Relaxed surfaces of Cu6WO12 (R-3)

Miller indices refer to the conventional cell with roughly a = 8.4 Å, c = 9.8 Å. A slab's termination, or an adsorbate's site, needn't be the most stable one. Unless it was free, the lattice is the bulk crystal's, which may come from another functional.

A (0001) slab (18 Cu, 36 O and 3 W atoms), relaxed in r2SCAN:
57
Lattice="8.3941 0 0 4.197 7.2695 0 0 0 23.8285" pbc="T T F"
O 8.937 1.484 7.828
O 5.211 6.057 7.828
O 11.034 6.998 7.828
Cu 9.283 3.11 8.525
O 7.489 3.451 8.519
O 10.055 4.76 8.519
Cu 6.446 4.945 8.525
O 7.639 6.328 8.519
Cu 9.454 6.484 8.525
W 0 0 8.713
O 4.841 1.011 8.721
O 2.652 2.572 8.721
O 5.098 3.687 8.721
Cu 3.109 0.788 9.266
Cu 6.157 2.299 9.266
Cu 3.324 4.183 9.266
O 1.503 0.297 10.029
O 7.385 1.154 10.029
O 3.702 5.819 10.029
O 9.287 3.506 10.861
O 6.787 4.743 10.861
O 9.109 6.29 10.861
O 3.392 1.021 11.411
O 5.814 2.427 11.411
O 3.386 3.821 11.411
Cu 7.542 1.922 11.826
Cu 11.353 5.571 11.826
Cu 6.287 7.046 11.826
W 8.394 4.846 11.914
Cu 5.049 0.501 12.002
Cu 2.107 2.646 12.002
Cu 5.435 4.122 12.002
O 9.199 1.402 12.417
O 5.008 5.871 12.417
O 10.975 7.266 12.417
O 7.68 3.403 12.967
O 10.001 4.949 12.967
O 7.501 6.187 12.967
O 5.206 1.269 13.8
O 2.694 2.127 13.8
O 4.692 3.874 13.8
Cu 6.434 0.124 14.563
Cu 1.088 1.636 14.563
Cu 5.07 5.51 14.563
O 7.751 1.412 15.108
W 4.197 2.423 15.116
O 11.69 6.006 15.108
O 5.742 7.121 15.108
Cu 7.334 3.208 15.303
O 9.15 3.365 15.309
Cu 10.343 4.748 15.303
O 6.733 4.933 15.309
O 9.299 6.241 15.309
Cu 7.505 6.583 15.303
O 3.654 0.939 16
O 5.754 2.695 16
O 3.183 3.635 16
